Relaxed structures from a DFT study of interstitial H in amorphous Ga-Zn oxide (Ga:Zn = 5:1)

They can include metastable forms and reference structures, such as a clean host or a free molecule. Learned potentials proposed many of the starting structures, and made any amorphous part.

A periodic cell (Ga60HO102Zn12, charge +1), relaxed in HSE06:
175
Lattice="12.7802 0 0 0 12.7802 0 0 0 12.7802" pbc="T T T"
O 9.951 12.527 0.041
O 0.707 2.694 0.152
Ga 9.297 10.748 0.174
Ga 0.6 7.992 0.399
O 0.32 9.835 0.381
O 10.921 4.45 0.548
Zn 8.297 7.363 0.515
Ga 5.08 8.519 0.452
O 3.024 1.433 0.555
O 5.792 12.769 0.556
Ga 1.22 11.344 0.674
Ga 11.78 2.803 0.793
O 6.882 4.137 0.83
O 2.664 4.817 0.943
O 9.501 9.072 0.893
Ga 3.994 12.713 0.859
O 8.506 1.651 1.15
O 4.596 6.992 1.269
Ga 5.769 5.53 1.355
O 2.05 7.717 1.435
Zn 2.222 3.032 1.513
O 12.093 7.215 1.508
O 8.239 11.689 1.717
Ga 9.674 0.285 1.934
O 11.262 1.389 1.893
Ga 7.572 2.984 2.012
Ga 10.559 8.15 2.014
O 5.297 9.464 2.049
Ga 6.705 0.043 2.141
Ga 3.176 6.143 2.105
O 9.761 6.451 2.12
Ga 11.46 5.477 2.156
O 7.141 6.572 2.211
O 1.134 12.331 2.198
O 12.382 3.843 2.427
O 10.9 11.62 2.471
O 3.91 12.18 2.595
Ga 12.28 0.037 2.807
O 6.346 1.808 2.785
O 4.672 5.098 2.835
Ga 1.72 8.305 3.14
Ga 4.226 10.454 3.145
O 8.562 3.997 3.215
Zn 6.18 8.037 3.244
Ga 8.481 5.871 3.312
Zn 7.909 10.599 3.343
O 2.045 2.33 3.389
Zn 2.446 0.309 3.558
O 2.548 9.858 3.555
O 9.101 0.921 3.698
O 2.311 6.604 3.689
O 10.58 8.801 3.731
O 6.536 11.925 3.729
Ga 0.144 2.865 3.88
O 7.794 8.859 3.929
Zn 9.735 2.692 4.021
Ga 10.927 10.6 4.029
O 11.509 5.946 4.069
O 0.341 8.746 4.205
O 12.479 1.137 4.257
Ga 5.488 1.918 4.405
O 4.473 3.367 4.657
Ga 5.003 5.266 4.671
O 5.121 7.2 4.677
O 12.375 11.414 4.699
Ga 11.854 7.622 4.85
O 4.886 10.156 4.876
O 9.352 10.978 4.89
O 4.479 0.503 4.957
Ga 2.69 3.221 5.009
O 1.002 4.072 5.031
O 8.711 6.635 5.012
O 11.147 3.35 5.067
Zn 1.271 10.386 5.075
Ga 8.935 12.747 5.258
Ga 8.926 8.569 5.355
Ga 5.607 11.804 5.419
O 1.856 12.421 5.377
O 6.578 4.779 5.501
Ga 2.048 6.395 5.485
Ga 12.166 4.954 5.583
O 6.831 1.96 5.749
Ga 4.481 8.528 5.783
Ga 0.024 0.131 5.855
O 3.37 5.179 5.994
O 0.3 6.547 5.994
H 6.946 1.102 6.215
O 2.677 8.013 6.165
O 10.691 8.216 6.218
O 7.348 12.231 6.255
O 9.943 0.944 6.43
Ga 7.848 5.8 6.371
Ga 3.203 0.314 6.502
O 2.761 2.139 6.47
O 12.749 1.803 6.804
Ga 11.068 2.623 6.823
O 8.018 9.239 6.882
Ga 6.926 3.328 7.006
O 1.01 10.075 7.073
O 4.6 12.006 7.088
O 8.527 4.314 7.209
O 11.664 4.422 7.327
O 4.972 8.824 7.433
O 11.873 12.158 7.354
Ga 7.913 10.979 7.501
Ga 1.768 8.543 7.688
Ga 3.763 4.679 7.771
O 7.126 6.765 7.766
Ga 1.421 2.148 7.878
O 5.5 4.075 7.929
Ga 11.236 8.038 7.994
O 2.064 0.374 8.082
Ga 6.598 8.589 8.145
Ga 10.412 0.241 8.202
Ga 12.53 10.739 8.244
O 2.288 3.802 8.384
O 0.242 7.689 8.431
O 10.381 2.185 8.523
O 7.541 2.281 8.477
O 9.221 11.62 8.624
O 6.586 10.576 8.717
O 11.107 9.662 8.849
Ga 5.066 11.613 8.828
Ga 6.113 5.662 8.885
O 4.323 6.051 8.918
O 10.397 6.661 8.857
Ga 11.563 5.249 8.966
Zn 8.847 3.652 9.085
O 2.519 8.246 9.324
O 0.403 2.537 9.618
Ga 2.037 12.193 9.619
O 3.486 11.033 9.674
O 5.302 0.416 9.755
O 8.391 8.763 9.779
O 0.639 11.02 9.845
O 11.266 0.345 9.947
Ga 6.715 1.568 9.885
O 0.374 5.401 9.921
O 5.852 8.023 9.887
Zn 8.786 6.853 10.035
Ga 9.563 10.263 9.958
Ga 11.416 2.265 10.098
Ga 1.498 3.963 10.061
O 7.388 5.159 10.073
Ga 1.184 7.098 10.097
O 10.589 4.179 10.161
Ga 4.031 7.535 10.151
O 2.466 0.786 10.752
Zn 4.047 1.914 10.791
O 7.923 0.74 11.018
O 5.765 2.744 10.95
O 2.725 6.377 11.041
Ga 6.907 9.254 10.969
Zn 12.56 9.772 11.136
O 2.871 3.531 11.153
O 5.657 10.649 11.343
O 0.203 7.903 11.407
Ga 3.857 10.443 11.37
O 10.817 10.611 11.369
O 8.226 10.659 11.458
O 8.515 3.419 11.629
Ga 6.705 4.168 11.645
Ga 11.365 12.444 11.623
Zn 6.796 12.129 11.735
O 3.878 8.685 11.813
O 10.889 2.03 11.914
Ga 9.855 4.71 11.873
O 9.179 6.381 11.872
Ga 9.022 1.664 12.139
Ga 3.449 5.034 12.052
Ga 1.509 1.254 12.213
O 5.263 5.296 12.181
O 0.305 12.58 12.336
O 6.781 8.314 12.57
O 2.985 11.367 12.75

A periodic cell (Ga60HO102Zn12, charge -1), relaxed in r2SCAN:
175
Lattice="12.7802 0 0 0 12.7802 0 0 0 12.7802" pbc="T T T"
O 0.731 2.72 0.142
O 9.985 12.529 0.074
Ga 9.275 10.767 0.256
Ga 0.48 8 0.422
Ga 5.086 8.523 0.406
O 0.303 9.855 0.363
O 3.056 1.442 0.547
O 10.894 4.465 0.561
Zn 8.284 7.305 0.588
O 5.819 12.75 0.578
Ga 1.255 11.334 0.669
Ga 11.807 2.837 0.817
O 6.869 4.146 0.8
O 2.572 4.842 0.853
O 9.464 9.072 0.938
Ga 4.02 12.716 0.874
O 8.532 1.632 1.154
O 4.528 6.994 1.186
Ga 5.724 5.538 1.297
O 1.987 7.745 1.399
Zn 2.238 3.061 1.519
O 11.985 7.239 1.54
O 11.366 1.345 1.828
O 8.271 11.678 1.756
Ga 9.727 0.33 2.004
Ga 7.633 3.011 1.982
Ga 3.091 6.166 2.023
O 5.296 9.488 2.002
Ga 10.459 8.164 2.133
Ga 6.767 0.095 2.156
Ga 11.314 5.472 2.214
O 9.636 6.481 2.239
O 7.058 6.601 2.169
O 1.198 12.301 2.211
O 12.366 3.878 2.429
O 10.932 11.618 2.513
O 3.936 12.207 2.623
O 6.35 1.859 2.723
O 4.54 5.046 2.708
Ga 12.334 0.029 2.785
O 8.678 4.034 3.094
Ga 1.694 8.31 3.125
Ga 4.239 10.47 3.132
Zn 6.17 8.082 3.208
O 2.128 2.38 3.361
Zn 7.941 10.614 3.44
Ga 8.255 5.845 3.457
Zn 2.49 0.391 3.56
O 2.217 6.575 3.632
O 2.574 9.838 3.557
O 9.165 0.958 3.696
O 10.537 8.865 3.838
O 6.612 11.994 3.767
Ga 0.001 2.897 3.918
O 7.783 8.834 3.97
O 11.541 5.984 4.085
Ga 10.868 10.7 4.139
O 12.576 1.125 4.235
O 0.339 8.775 4.208
Ga 5.757 1.999 4.495
Zn 9.19 2.796 4.489
Ga 5.013 5.315 4.493
O 4.946 7.262 4.51
O 4.632 3.425 4.724
O 6.831 5.222 4.767
O 12.4 11.411 4.761
Ga 2.764 3.284 4.933
Ga 11.867 7.655 4.892
O 4.923 10.199 4.854
O 9.289 11.111 4.95
O 4.612 0.611 4.986
O 0.966 4.058 5.03
O 11.051 3.352 5.052
O 8.911 6.606 5.128
Zn 1.312 10.406 5.07
Ga 8.706 0.148 5.287
O 7.42 2.125 5.364
Ga 2.024 6.398 5.445
Ga 8.96 8.485 5.384
Ga 5.645 11.863 5.446
O 1.928 12.44 5.366
Ga 12.137 4.964 5.589
Ga 4.453 8.563 5.712
Ga 0.074 0.142 5.856
O 3.351 5.18 5.908
O 0.3 6.555 6.033
O 2.653 8.032 6.115
Ga 7.828 5.635 6.293
O 10.765 8.292 6.28
O 7.295 12.205 6.349
O 9.932 0.949 6.45
O 2.752 2.188 6.393
Ga 3.293 0.393 6.471
O 12.761 1.823 6.775
Ga 11.052 2.602 6.797
O 8.068 9.207 6.902
Ga 6.845 2.725 7.104
O 8.398 4.1 7.089
O 1.045 10.097 7.074
O 4.543 11.921 7.072
H 5.564 1.764 7.152
O 11.641 4.426 7.33
O 4.989 8.706 7.374
O 11.91 12.191 7.38
O 5.679 4.261 7.532
Ga 7.954 10.951 7.502
Ga 3.864 4.641 7.658
O 7.21 6.726 7.68
Ga 1.786 8.544 7.669
Ga 1.449 2.19 7.821
Ga 11.259 8.05 8.04
O 2.132 0.433 8.066
Ga 6.63 8.54 8.082
Ga 10.411 0.248 8.205
Ga 12.553 10.751 8.243
O 2.371 3.813 8.347
O 10.444 2.192 8.529
O 0.27 7.714 8.458
O 7.726 2.162 8.65
O 6.597 10.518 8.713
O 9.239 11.61 8.655
Ga 6.208 5.607 8.771
Ga 5.098 11.595 8.791
O 4.402 5.946 8.921
O 10.422 6.666 8.895
O 11.153 9.675 8.904
Zn 8.882 3.687 9.002
Ga 11.582 5.242 8.975
O 2.58 8.216 9.282
O 0.442 2.558 9.586
Ga 2.079 12.208 9.58
O 3.512 11.02 9.65
O 5.345 0.329 9.835
O 5.909 7.987 9.838
O 8.453 8.746 9.799
O 0.686 11.029 9.838
O 0.404 5.4 9.905
O 11.285 0.338 9.969
Ga 6.765 1.476 9.971
Ga 1.558 3.979 10.018
O 7.445 5.113 10.018
Ga 9.592 10.269 10.005
Ga 11.457 2.262 10.102
Zn 8.8 6.837 10.056
Ga 1.214 7.107 10.094
Ga 4.09 7.474 10.097
O 10.587 4.186 10.161
O 2.496 0.766 10.758
Zn 4.072 1.877 10.793
O 5.773 2.737 10.902
O 2.745 6.338 10.976
Ga 6.946 9.209 10.956
O 7.947 0.658 11.113
O 2.901 3.492 11.131
Zn 12.586 9.777 11.105
Ga 3.865 10.416 11.345
O 0.199 7.899 11.398
O 5.674 10.573 11.402
O 10.854 10.607 11.396
O 8.249 10.628 11.495
O 8.518 3.376 11.65
Ga 6.731 4.152 11.621
Ga 11.393 12.434 11.652
O 3.877 8.643 11.751
Zn 6.798 12.058 11.791
O 10.929 2.05 11.918
Ga 9.836 4.685 11.874
O 9.143 6.355 11.895
Ga 3.459 5.013 12.014
O 5.271 5.297 12.114
Ga 1.531 1.272 12.212
Ga 9.076 1.625 12.162
O 0.344 12.583 12.34
O 6.79 8.249 12.546
O 3.027 11.341 12.759

A periodic cell (Ga60HO102Zn12, charge -1), relaxed in HSE06:
175
Lattice="12.7802 0 0 0 12.7802 0 0 0 12.7802" pbc="T T T"
O 0.725 2.704 0.146
O 9.994 12.515 0.08
Ga 9.274 10.766 0.266
Ga 0.474 7.996 0.422
Ga 5.081 8.512 0.414
O 0.319 9.849 0.35
O 3.045 1.426 0.553
O 10.906 4.472 0.554
Zn 8.28 7.321 0.578
O 5.811 12.736 0.599
Ga 1.255 11.332 0.659
Ga 11.804 2.84 0.815
O 6.845 4.129 0.808
O 2.585 4.836 0.852
Ga 4.014 12.709 0.886
O 9.47 9.075 0.95
O 8.543 1.64 1.153
O 4.518 6.981 1.172
Ga 5.719 5.532 1.301
O 1.968 7.73 1.41
Zn 2.237 3.054 1.51
O 11.975 7.237 1.533
O 11.355 1.349 1.822
O 8.272 11.686 1.759
Ga 9.72 0.331 2.002
Ga 7.622 3.001 1.981
Ga 3.088 6.162 2.021
O 5.274 9.469 2.013
Ga 10.455 8.153 2.14
Ga 6.758 0.081 2.173
Ga 11.317 5.473 2.213
O 9.639 6.473 2.248
O 7.058 6.598 2.162
O 1.179 12.289 2.202
O 12.349 3.87 2.433
O 10.932 11.628 2.524
O 3.912 12.193 2.626
O 6.361 1.841 2.738
O 4.54 5.059 2.711
Ga 12.326 0.042 2.768
O 8.655 4.027 3.096
Ga 1.701 8.304 3.132
Ga 4.24 10.467 3.147
Zn 6.176 8.078 3.219
O 2.121 2.378 3.358
Ga 8.249 5.838 3.455
Zn 7.952 10.616 3.454
Zn 2.466 0.384 3.555
O 2.231 6.575 3.637
O 2.577 9.826 3.568
O 9.15 0.947 3.698
O 6.575 11.947 3.749
O 10.548 8.863 3.834
Ga 12.777 2.893 3.919
O 7.793 8.831 3.977
O 11.544 5.978 4.086
Ga 10.883 10.692 4.134
O 12.579 1.118 4.226
O 0.341 8.759 4.207
Ga 5.758 2.007 4.509
Zn 9.185 2.792 4.487
Ga 5.006 5.319 4.493
O 4.946 7.264 4.52
O 4.621 3.428 4.707
O 6.819 5.237 4.769
O 12.399 11.401 4.782
Ga 2.761 3.272 4.928
Ga 11.869 7.645 4.891
O 4.91 10.198 4.869
O 9.308 11.107 4.942
O 4.626 0.612 4.99
O 0.965 4.05 5.022
O 11.053 3.343 5.058
O 8.899 6.6 5.125
Zn 1.306 10.396 5.074
Ga 8.742 0.132 5.294
O 7.416 2.15 5.368
Ga 2.03 6.397 5.446
Ga 8.958 8.473 5.391
Ga 5.647 11.862 5.448
O 1.927 12.441 5.368
Ga 12.143 4.957 5.587
Ga 4.446 8.562 5.715
Ga 0.078 0.138 5.852
O 3.35 5.179 5.914
O 0.305 6.543 6.025
O 2.652 8.024 6.125
Ga 7.814 5.641 6.292
O 10.763 8.271 6.277
O 7.313 12.192 6.325
O 2.755 2.182 6.385
Ga 3.297 0.39 6.465
O 9.942 0.945 6.455
O 12.773 1.82 6.766
Ga 11.07 2.6 6.801
O 8.07 9.206 6.904
H 5.564 1.774 7.136
Ga 6.851 2.738 7.108
O 8.383 4.118 7.098
O 1.043 10.087 7.08
O 4.553 11.934 7.073
O 11.644 4.427 7.328
O 4.988 8.7 7.372
O 11.924 12.201 7.391
O 5.673 4.263 7.544
Ga 7.956 10.95 7.498
Ga 3.865 4.65 7.662
O 7.198 6.73 7.678
Ga 1.784 8.539 7.672
Ga 1.458 2.183 7.813
Ga 11.268 8.047 8.035
O 2.141 0.437 8.066
Ga 6.622 8.546 8.079
Ga 10.42 0.247 8.208
Ga 12.556 10.752 8.241
O 2.386 3.797 8.347
O 10.452 2.188 8.524
O 0.274 7.707 8.457
O 9.244 11.606 8.648
O 7.722 2.174 8.657
O 6.592 10.528 8.69
Ga 6.209 5.607 8.77
Ga 5.099 11.61 8.794
O 4.407 5.953 8.922
O 10.436 6.667 8.896
O 11.156 9.675 8.886
Zn 8.875 3.699 9.001
Ga 11.589 5.24 8.973
O 2.577 8.214 9.282
O 0.434 2.563 9.574
Ga 2.079 12.215 9.578
O 3.515 11.038 9.657
O 5.337 0.36 9.807
O 5.908 8.006 9.836
O 8.454 8.761 9.813
O 0.69 11.034 9.831
O 0.417 5.397 9.893
O 11.273 0.344 9.978
Ga 6.764 1.485 9.975
Ga 1.557 3.969 10.005
O 7.438 5.121 10.023
Ga 9.597 10.272 10.001
Ga 11.454 2.262 10.1
Zn 8.817 6.853 10.061
Ga 1.222 7.102 10.097
Ga 4.093 7.485 10.09
O 10.587 4.19 10.157
O 2.483 0.778 10.753
Zn 4.066 1.89 10.763
O 5.775 2.743 10.904
O 2.759 6.354 10.98
Ga 6.941 9.226 10.955
O 7.939 0.677 11.126
O 2.898 3.507 11.124
Zn 12.594 9.773 11.101
Ga 3.88 10.432 11.345
O 0.209 7.893 11.399
O 5.684 10.606 11.357
O 10.861 10.604 11.379
O 8.256 10.634 11.508
Ga 6.726 4.155 11.625
Ga 11.388 12.424 11.649
O 8.517 3.396 11.665
O 3.899 8.665 11.75
Zn 6.815 12.065 11.819
O 10.917 2.063 11.913
Ga 9.844 4.691 11.873
O 9.148 6.358 11.896
Ga 3.461 5.022 12.01
O 5.272 5.292 12.122
Ga 1.529 1.261 12.216
Ga 9.073 1.646 12.163
O 0.34 12.578 12.335
O 6.783 8.276 12.547
O 3.027 11.348 12.753

A periodic cell (Ga60HO102Zn12, charge -1), relaxed in r2SCAN:
175
Lattice="12.7802 0 0 0 12.7802 0 0 0 12.7802" pbc="T T T"
O 2.933 11.538 0.005
O 9.974 12.507 0.098
O 0.741 2.806 0.165
Ga 9.229 10.744 0.239
O 0.245 9.998 0.376
Ga 0.617 8.174 0.456
O 5.74 12.595 0.544
O 3.005 1.563 0.632
O 10.983 4.537 0.618
Zn 8.165 7.412 0.556
Ga 4.979 8.608 0.555
O 2.613 4.998 0.737
Ga 1.181 11.49 0.709
Ga 3.953 0.051 0.918
Ga 11.836 2.881 0.867
O 6.851 4.008 0.897
O 9.424 9.048 0.923
O 8.484 1.561 1.172
Ga 5.756 5.47 1.345
O 4.653 7.016 1.345
O 2.112 7.945 1.432
Zn 2.309 3.216 1.499
O 12.063 7.33 1.47
O 8.234 11.628 1.812
Ga 9.67 0.264 1.99
O 11.22 1.538 2.032
Ga 3.123 6.236 1.998
Ga 7.617 2.893 2.098
O 7.164 6.539 2.121
Ga 10.494 8.176 2.086
O 5.346 9.53 2.149
Ga 6.656 12.695 2.134
Ga 11.504 5.581 2.231
O 1.115 12.48 2.242
O 9.784 6.458 2.281
O 12.484 3.956 2.485
O 10.944 11.667 2.463
O 4.523 4.951 2.713
O 3.898 12.348 2.677
O 6.35 1.674 2.774
Ga 12.272 0.128 2.943
O 8.822 3.899 3.053
Zn 6.217 8.021 3.186
Ga 1.876 8.482 3.188
Ga 4.443 10.646 3.311
Ga 8.382 5.737 3.378
O 2.225 2.579 3.486
O 2.179 6.655 3.528
Zn 7.84 10.555 3.544
Zn 2.429 0.472 3.611
O 2.699 10.032 3.642
O 9.286 0.922 3.733
O 6.298 11.745 3.695
Zn 10.147 2.659 3.772
O 10.585 8.925 3.781
Ga 0.336 3.091 3.993
O 7.851 8.741 3.97
O 11.765 6.141 4.099
O 0.388 8.978 4.106
Ga 10.8 10.766 4.091
O 12.649 1.335 4.292
Ga 5.702 1.774 4.513
Ga 5.085 5.31 4.461
O 5.047 7.238 4.5
O 6.939 5.137 4.629
O 12.287 11.632 4.7
Ga 11.954 7.843 4.83
O 4.868 3.311 4.922
O 9.227 11.174 4.92
Ga 2.982 3.403 5.114
O 11.274 3.532 5.078
O 9.043 6.457 5.075
O 4.931 10.09 5.119
Zn 1.255 10.538 5.07
O 4.536 0.494 5.17
O 1.108 4.338 5.159
Ga 8.585 0.177 5.284
Ga 2.123 6.27 5.304
O 7.282 1.681 5.433
Ga 8.98 8.312 5.368
O 1.811 12.501 5.442
O 3.534 5.164 5.627
Ga 12.233 5.162 5.658
Ga 5.501 11.748 5.745
Ga 4.42 8.407 5.779
Ga 12.749 0.302 5.918
O 2.625 8.011 5.94
O 0.456 6.806 6.06
Ga 7.999 5.368 6.173
O 10.75 8.284 6.232
O 7.226 12.027 6.335
H 5.758 3.784 6.444
O 2.685 2.222 6.494
Ga 3.153 0.388 6.61
O 9.486 1.089 6.673
O 9.066 3.929 6.832
O 12.545 1.945 6.883
Ga 7.936 2.439 6.942
Ga 10.914 3.049 6.915
O 8.106 9.038 6.906
O 0.69 9.863 6.97
O 6.49 3.935 7.089
Ga 1.312 8.147 7.329
O 4.386 11.925 7.295
O 11.724 12.241 7.345
O 11.773 4.691 7.427
O 4.983 8.03 7.456
Ga 7.921 10.806 7.48
O 7.365 6.47 7.586
Ga 1.259 2.258 7.887
O 1.881 0.456 8.09
Ga 11.006 8.067 8.052
Ga 6.715 8.318 8.065
Ga 12.401 10.757 8.172
Ga 10.286 0.334 8.263
O 1.97 3.939 8.368
Ga 3.842 3.63 8.497
Ga 6.353 5.234 8.514
O 6.421 10.3 8.454
O 10.431 2.333 8.61
O 12.715 7.466 8.552
O 7.763 2.213 8.733
O 4.563 5.422 8.67
O 9.092 11.612 8.672
O 2.448 7.914 8.8
O 10.197 6.677 8.923
O 10.991 9.705 8.865
Ga 5.042 11.443 9
Ga 11.661 5.543 9.088
Ga 4.161 7.232 9.18
Zn 8.925 3.634 9.454
Ga 1.951 12.259 9.633
O 3.321 11.014 9.732
O 5.388 0.318 9.76
O 0.4 2.457 9.833
O 5.886 7.812 9.777
O 8.321 8.738 9.796
O 0.499 11.119 9.777
O 11.073 0.403 10.02
Ga 6.771 1.46 10.011
O 7.451 4.977 9.955
Ga 9.479 10.284 10.021
Zn 8.623 6.781 10.08
Ga 1.36 7.112 10.118
Ga 11.402 2.323 10.212
Ga 1.393 3.979 10.157
O 0.378 5.486 10.223
Zn 4.074 1.972 10.32
O 10.687 4.318 10.278
O 3.046 6.453 10.702
O 2.543 0.811 10.758
Ga 6.771 9.149 10.894
O 5.814 2.66 11.022
O 5.574 10.649 10.961
O 7.962 0.642 11.136
O 2.913 3.613 11.083
Zn 12.569 9.829 11.102
O 0.463 8.057 11.405
Ga 3.757 10.487 11.443
O 10.788 10.595 11.39
O 8.157 10.617 11.511
Ga 11.367 12.417 11.644
O 8.577 3.4 11.656
Ga 6.735 4.083 11.713
Zn 6.736 12.03 11.736
Ga 3.555 5.16 11.893
O 8.985 6.337 11.936
O 10.908 2.078 12.027
Ga 9.889 4.766 11.976
O 3.705 8.857 12.094
Ga 1.571 1.389 12.178
Ga 9.07 1.61 12.21
O 5.365 5.29 12.197
O 0.31 12.703 12.301
O 6.666 8.408 12.573

A periodic cell (Ga60HO102Zn12, charge -1), relaxed in HSE06:
175
Lattice="12.7802 0 0 0 12.7802 0 0 0 12.7802" pbc="T T T"
O 9.976 12.502 0.105
O 0.739 2.787 0.176
Ga 9.218 10.752 0.253
Ga 0.606 8.167 0.449
O 0.257 9.991 0.365
Zn 8.168 7.42 0.548
O 3.006 1.553 0.628
O 10.987 4.539 0.612
Ga 4.987 8.604 0.562
O 5.733 12.593 0.558
O 2.631 4.993 0.733
Ga 1.176 11.486 0.702
Ga 3.948 0.044 0.929
Ga 11.833 2.885 0.867
O 6.837 3.998 0.901
O 9.427 9.058 0.93
O 8.5 1.575 1.173
Ga 5.756 5.469 1.347
O 4.649 7.009 1.332
O 2.088 7.925 1.433
Zn 2.317 3.209 1.487
O 12.05 7.327 1.46
O 8.233 11.642 1.819
Ga 9.668 0.275 1.996
O 11.223 1.541 2.028
Ga 3.125 6.235 1.991
Ga 7.611 2.889 2.095
O 7.164 6.537 2.119
Ga 10.49 8.174 2.087
Ga 6.647 12.683 2.146
Ga 11.498 5.585 2.226
O 5.34 9.513 2.162
O 1.103 12.474 2.233
O 9.783 6.459 2.289
O 12.465 3.957 2.489
O 10.941 11.684 2.47
O 4.529 4.96 2.712
O 3.884 12.332 2.68
O 6.368 1.659 2.79
Ga 12.268 0.139 2.935
O 8.805 3.901 3.054
Zn 6.226 8.017 3.201
Ga 1.872 8.473 3.184
Ga 4.438 10.634 3.317
Ga 8.376 5.735 3.378
O 2.223 2.582 3.482
O 2.2 6.658 3.528
Zn 2.413 0.462 3.608
O 2.698 10.015 3.643
Zn 7.844 10.561 3.564
O 9.287 0.929 3.74
O 6.281 11.723 3.69
Zn 10.134 2.672 3.778
O 10.602 8.936 3.767
Ga 0.338 3.092 3.986
O 7.858 8.745 3.988
O 11.757 6.141 4.097
O 0.392 8.961 4.111
Ga 10.806 10.77 4.085
O 12.661 1.334 4.285
Ga 5.711 1.77 4.526
Ga 5.082 5.31 4.459
O 5.056 7.235 4.515
O 6.933 5.138 4.632
O 12.288 11.632 4.701
Ga 11.944 7.84 4.825
O 4.872 3.304 4.915
O 9.238 11.184 4.91
Ga 2.989 3.394 5.102
O 11.275 3.527 5.085
O 1.103 4.339 5.147
O 9.025 6.453 5.077
O 4.911 10.09 5.13
Zn 1.247 10.528 5.069
O 4.546 0.488 5.172
Ga 8.591 0.174 5.289
Ga 2.119 6.26 5.296
Ga 8.963 8.298 5.389
O 1.81 12.498 5.446
O 7.28 1.664 5.457
O 3.528 5.152 5.608
Ga 12.234 5.159 5.648
Ga 5.497 11.741 5.75
Ga 4.412 8.401 5.78
Ga 12.753 0.301 5.912
O 2.626 7.988 5.95
O 0.454 6.799 6.051
Ga 7.99 5.358 6.173
O 10.736 8.275 6.224
O 7.229 11.997 6.317
H 5.771 3.782 6.448
O 2.686 2.216 6.48
Ga 3.156 0.389 6.604
O 9.477 1.071 6.688
O 9.065 3.923 6.823
O 12.549 1.94 6.879
Ga 10.927 3.059 6.922
O 8.097 9.038 6.92
Ga 7.953 2.43 6.951
O 0.686 9.847 6.972
O 6.495 3.936 7.094
Ga 1.306 8.132 7.326
O 4.391 11.937 7.299
O 11.737 12.242 7.349
O 11.771 4.701 7.419
O 4.977 8.038 7.457
Ga 7.916 10.806 7.493
O 7.356 6.469 7.579
Ga 1.266 2.254 7.874
Ga 11.007 8.069 8.044
O 1.896 0.464 8.09
Ga 6.703 8.32 8.063
Ga 12.405 10.752 8.168
Ga 10.296 0.327 8.262
O 1.972 3.93 8.357
Ga 3.844 3.643 8.501
Ga 6.357 5.237 8.516
O 12.707 7.452 8.539
O 6.416 10.307 8.46
O 10.435 2.333 8.603
O 7.764 2.224 8.739
O 4.571 5.431 8.668
O 9.1 11.603 8.672
O 2.441 7.899 8.797
O 10.202 6.683 8.919
O 10.995 9.703 8.855
Ga 5.043 11.455 9.002
Ga 11.67 5.556 9.078
Ga 4.161 7.236 9.172
Zn 8.925 3.646 9.457
Ga 1.953 12.264 9.627
O 3.33 11.03 9.742
O 5.4 0.323 9.762
O 0.391 2.467 9.819
O 5.882 7.829 9.77
O 8.323 8.751 9.812
O 0.511 11.115 9.764
O 11.066 0.41 10.022
Ga 6.774 1.47 10.012
O 7.451 4.985 9.956
Ga 9.483 10.285 10.026
Ga 1.393 3.974 10.141
Zn 8.639 6.795 10.086
Ga 1.371 7.107 10.125
Ga 11.401 2.326 10.205
O 0.39 5.485 10.207
Zn 4.073 1.967 10.332
O 10.69 4.326 10.272
O 3.061 6.469 10.707
O 2.523 0.821 10.754
Ga 6.769 9.16 10.892
O 5.817 2.667 11.018
O 5.579 10.657 10.966
O 7.956 0.661 11.149
O 2.915 3.635 11.065
Zn 12.574 9.831 11.096
O 0.464 8.052 11.399
Ga 3.766 10.5 11.449
O 10.795 10.601 11.376
O 8.162 10.628 11.522
Ga 11.356 12.418 11.643
O 8.578 3.415 11.662
Ga 6.734 4.083 11.716
Zn 6.739 12.039 11.745
Ga 3.561 5.168 11.888
O 9.002 6.342 11.937
O 10.901 2.088 12.018
Ga 9.898 4.771 11.969
O 3.708 8.887 12.123
Ga 1.564 1.37 12.19
Ga 9.07 1.627 12.212
O 5.368 5.285 12.201
O 0.301 12.695 12.298
O 6.665 8.415 12.567
O 2.925 11.552 12.778
